Relaxed surfaces of SrRhSb (Pnma)

Miller indices refer to the conventional cell with roughly a = 7.5 Å, b = 4.7 Å, c = 8.0 Å. A slab's termination, or an adsorbate's site, needn't be the most stable one. Unless it was free, the lattice is the bulk crystal's, which may come from another functional.

A (212) slab (32 Rh, 32 Sb and 32 Sr atoms), relaxed in r2SCAN+rVV10:
96
Lattice="10.9014 0 0 5.4316 10.8807 0 0 0 33.9483" pbc="T T F"
Sb 9.938 3.454 7.709
Sr 12.249 5.777 7.907
Sr 10.082 0.34 8.326
Sr 4.736 2.798 8.388
Sb 2.664 0.301 8.526
Sr 6.974 8.011 8.631
Rh 12.256 2.734 8.787
Rh 8.863 5.576 8.756
Sb 14.41 8.159 9.064
Rh 7.972 2.76 9.372
Rh 4.153 5.659 9.373
Sb 6.651 4.961 9.843
Sr 11.817 10.215 9.919
Sb 10.069 7.446 10.063
Sb 2.499 4.186 10.693
Rh 12.652 7.004 10.746
Rh 8.676 9.641 10.787
Sr 10.074 4.221 10.936
Sr 1.165 1.201 11.305
Rh 14.788 9.503 11.333
Sb 8.708 1.194 11.372
Rh 7.888 6.69 11.47
Sr 4.588 6.39 12.055
Sb 6.554 8.949 12.06
Sb 4.41 0.594 12.351
Sr 6.373 3.186 12.52
Sb 13.134 8.402 13.029
Rh 7.03 0.121 13.141
Rh 3.169 2.914 13.05
Sr 9.885 8.311 13.256
Sr 12.059 5.322 13.642
Rh 9.347 2.608 13.668
Sb 8.692 5.262 13.763
Rh 7.801 10.673 13.863
Sr 15.411 10.411 14.27
Sb 1.086 2.142 14.46
Sb 4.391 4.648 14.804
Sr 6.429 7.3 14.974
Sb 7.669 1.551 15.41
Rh 14.054 7.038 15.368
Rh 7.007 4.195 15.508
Sr 4.382 1.477 15.572
Rh 9.371 6.666 16.026
Sr 11.989 9.372 16.016
Rh 2.318 3.828 16.24
Sb 8.674 9.33 16.168
Sr 9.941 3.592 16.608
Sb 11.983 6.201 16.811
Sb 15.251 8.755 17.137
Sr 0.96 0.483 17.341
Rh 8.584 0.247 17.709
Sb 7.659 5.626 17.78
Sr 4.344 5.584 17.932
Rh 6.962 8.29 17.922
Sr 6.52 2.598 18.376
Rh 9.326 10.761 18.44
Sb 3.232 2.524 18.538
Rh 13.18 7.918 18.58
Sr 9.904 7.656 18.974
Sb 11.942 10.308 19.145
Sb 9.815 1.933 19.489
Sr 11.823 4.545 19.678
Rh 8.532 4.283 20.085
Sb 7.641 9.694 20.185
Rh 1.555 1.467 20.281
Sr 15.175 9.634 20.306
Sr 6.448 6.645 20.692
Rh 3.871 3.954 20.807
Rh 7.733 1.161 20.898
Sb 14.101 6.554 20.919
Sr 4.528 0.889 21.429
Sb 6.492 3.481 21.597
Sb 9.779 6.007 21.888
Sr 11.745 8.566 21.893
Rh 8.445 8.265 22.479
Sb 2.194 2.881 22.577
Sr 9.736 2.875 22.643
Rh 12.446 5.453 22.615
Sr 6.259 10.735 23.012
Rh 7.657 5.315 23.161
Rh 14.582 7.952 23.202
Sb 13.834 10.77 23.255
Sb 6.264 7.51 23.885
Sr 4.516 4.74 24.029
Sb 9.682 9.994 24.105
Rh 2.93 1.315 24.576
Rh 12.179 9.297 24.575
Sb 12.825 6.796 24.885
Rh 9.547 1.341 25.161
Rh 7.47 9.38 25.193
Sr 9.359 6.945 25.318
Sb 8.238 3.774 25.423
Sr 6.165 1.277 25.56
Sr 11.72 3.735 25.623
Sr 14.985 9.179 26.041
Sb 0.964 0.622 26.239

A (013) slab (20 Rh, 20 Sb and 20 Sr atoms), relaxed in r2SCAN+rVV10:
60
Lattice="7.6949 0 0 0 16.0984 0 0 0 25.2842" pbc="T T F"
Sr 7.682 0.009 7.631
Sr 3.86 8.059 7.631
Sb 6.153 2.963 8
Sb 5.389 11.012 8
Sr 3.838 0.59 8.281
Sb 1.547 5.771 8.313
Sr 0.01 8.64 8.281
Sb 2.3 13.82 8.313
Rh 6.674 5.506 8.411
Rh 4.868 13.556 8.411
Rh 0.946 3.163 8.5
Rh 2.902 11.212 8.5
Sr 3.773 4.031 9.923
Sr 0.074 12.08 9.923
Sb 5.443 6.877 10.238
Sb 6.099 14.926 10.238
Rh 6.521 1.459 10.254
Rh 5.021 9.508 10.254
Sb 1.49 1.583 10.47
Rh 2.803 6.972 10.484
Sb 2.357 9.632 10.47
Rh 1.044 15.021 10.484
Sr 7.647 4.446 10.932
Sr 3.896 12.496 10.932
Sr 0.159 7.885 12.196
Sr 3.688 15.934 12.196
Sb 5.248 2.733 12.484
Sb 6.294 10.782 12.484
Rh 5.09 5.558 12.563
Rh 6.452 13.607 12.563
Rh 2.604 2.705 12.721
Rh 1.243 10.754 12.721
Sb 2.447 5.53 12.8
Sb 1.401 13.579 12.8
Sr 7.536 0.378 13.088
Sr 4.006 8.427 13.088
Sr 0.048 3.817 14.353
Sr 3.799 11.866 14.353
Rh 4.892 1.291 14.801
Sb 6.205 6.68 14.815
Rh 6.651 9.34 14.801
Sb 5.338 14.729 14.815
Sb 2.252 1.386 15.046
Rh 1.174 6.804 15.03
Sb 1.596 9.435 15.046
Rh 2.673 14.854 15.03
Sr 3.922 4.232 15.361
Sr 7.621 12.281 15.361
Rh 6.749 5.1 16.785
Rh 4.793 13.149 16.785
Rh 1.021 2.757 16.873
Rh 2.827 10.806 16.873
Sb 6.148 2.492 16.971
Sr 3.857 7.673 17.003
Sb 5.395 10.541 16.971
Sr 7.685 15.722 17.003
Sb 1.542 5.3 17.285
Sb 2.306 13.35 17.285
Sr 3.835 0.204 17.653
Sr 0.013 8.254 17.653

A (113) slab (20 Rh, 20 Sb and 20 Sr atoms), relaxed in r2SCAN+rVV10 with the first 21 atoms held:
60
Lattice="9.0212 0 0 -1.6485 14.3109 0 0 0 26.013" pbc="T T F"
Rh 3.944 1.074 10.928
Sr 2.14 12.218 10.925
Sb 5.18 3.508 11.011
Sb 4.651 14.185 11.726
Rh 7.535 2.307 11.809
Sr 7.69 5.475 11.812
Sb 1.898 6.549 12.034
Sr 1.95 3.261 12.08
Rh 3.12 8.989 12.112
Rh 4.253 5.322 12.792
Sr 5.422 11.05 12.824
Sb 5.475 7.762 12.87
Sr -0.317 8.836 13.092
Rh -0.162 12.004 13.095
Sb 2.722 0.126 13.178
Sb 2.193 10.803 13.893
Sr 5.232 2.093 13.979
Rh 3.429 13.236 13.976
Sb 8.461 3.167 14.201
Sr 6.866 14.191 14.247
Rh 0.662 5.607 14.279
Sr 6.773 10.051 7.74
Sb 6.472 13.319 7.682
Rh 0.619 1.067 8.1
Sr 2.8 3.518 8.319
Sb 2.979 0.215 8.62
Sr 6.163 1.325 8.668
Rh -0.361 12.515 8.659
Sb 7.657 6.96 8.832
Rh 6.767 4.495 9.196
Sr 1.206 8.801 9.431
Sb -0.157 3.085 9.553
Rh 0.766 5.593 9.781
Sr 4.433 6.619 9.859
Sb 4.296 9.909 9.88
Rh 5.717 12.168 9.934
Rh 6.648 8.762 10.609
Sb -0.997 11.08 10.718
Sr 0.458 0.066 10.82
Rh 1.792 1.997 14.984
Sr 2.99 7.673 15.033
Sb 3.086 4.378 15.083
Sr 6.332 5.496 15.088
Sb 7.363 11.235 15.424
Rh 6.632 8.718 15.741
Rh 0.519 9.875 15.698
Sb -0.133 7.354 16.102
Sr 1.032 13.007 16.157
Sb 4.246 14.143 16.358
Rh 7.464 2.035 16.494
Sr 4.218 10.903 16.669
Rh 6.635 13.278 16.92
Rh 4.39 5.249 17.22
Sb 0.73 1.091 17.282
Sr 0.724 4.442 17.354
Sr 3.909 2.15 17.64
Sb 4.928 7.808 17.63
Rh 7.079 6.475 17.719
Sb 6.53 3.963 18.012
Sr 7.874 9.542 18.299

A (112) slab (16 Rh, 16 Sb and 16 Sr atoms), relaxed in r2SCAN+rVV10 with the first 24 atoms held:
48
Lattice="9.0212 0 0 -4.1061 11.1423 0 0 0 25.1585" pbc="T T F"
Sb 5.18 3.16 10.483
Rh 3.12 8.751 10.498
Sr -3.599 10.911 10.795
Rh 3.944 0.758 10.876
Sr -1.331 5.246 10.886
Sb 1.898 6.342 10.896
Rh 7.535 2.138 11.5
Sb 5.475 7.695 11.479
Sr -0.317 8.792 11.489
Sr 1.95 3.126 11.58
Rh 4.253 5.287 11.877
Sb 2.193 10.877 11.892
Sb 2.722 0.265 13.267
Rh 0.662 5.856 13.281
Sr 2.965 8.016 13.579
Sr 5.232 2.35 13.67
Sb -0.56 3.447 13.679
Rh -2.62 9.004 13.659
Sb 3.017 4.8 14.263
Sr 6.247 5.897 14.272
Rh 0.971 10.385 14.283
Sr 8.514 0.231 14.363
Rh 1.796 2.391 14.661
Sb -0.264 7.982 14.675
Sr 2.907 2.617 7.809
Sb -1.438 6.165 7.75
Sr 1.126 8.036 7.927
Rh 0.794 0.199 8.066
Sb 4.271 9.188 8.104
Sr 6.333 0.605 8.629
Rh 6.816 3.788 8.552
Sb -0.925 10.581 8.697
Sr 4.399 5.993 8.759
Rh 0.737 5.008 8.852
Rh -2.424 8.347 8.977
Sb -0.065 2.492 9.083
Sb 4.98 8.651 16.076
Rh 7.34 2.796 16.182
Rh 4.178 6.134 16.307
Sr 0.516 5.149 16.4
Sb 5.84 0.561 16.462
Sr -1.418 10.537 16.529
Rh -1.901 7.354 16.607
Sb 0.644 1.954 17.055
Rh 4.122 10.944 17.092
Sr 3.789 3.106 17.232
Sr 2.008 8.526 17.35
Sb 6.353 4.978 17.408

A (201) slab (12 Rh, 12 Sb and 12 Sr atoms), relaxed in r2SCAN+rVV10 with the first 15 atoms held:
36
Lattice="4.7085 0 0 0 17.2546 0 0 0 27.0973" pbc="T T F"
Sr 1.177 16.016 11.714
Rh 1.177 12.552 11.753
Sb 1.177 9.849 11.886
Sr 1.177 6.522 12.146
Rh 3.531 8.616 12.51
Rh 1.177 1.728 12.847
Sr 3.531 3.821 13.211
Sb 3.531 0.494 13.471
Sr 3.531 11.581 13.643
Rh 3.531 15.046 13.605
Sb 1.177 13.805 14.214
Sb 3.531 6.881 14.587
Rh 1.177 5.64 15.196
Sr 1.177 9.105 15.158
Sb 1.177 2.938 15.33
Sb 3.531 3.411 7.398
Sr 1.177 5.842 7.831
Rh 1.177 3.053 8.459
Sr 3.531 10.654 9.692
Sb 3.531 7.213 9.844
Rh 3.531 4.482 9.87
Rh 1.177 8.354 9.85
Sr 3.531 1.399 10.007
Sb 1.177 3.566 10.911
Sb 3.531 13.731 11.148
Rh 3.531 1.857 15.593
Sr 1.177 16.987 15.716
Rh 1.177 11.969 16.667
Sr 3.531 14.093 16.654
Sb 3.531 10.621 16.765
Rh 3.531 7.962 17.079
Sr 3.531 4.58 17.215
Sb 1.177 6.898 17.643
Rh 3.531 12.172 18.73
Sb 1.177 13.257 19.04
Sr 1.177 9.908 19.081
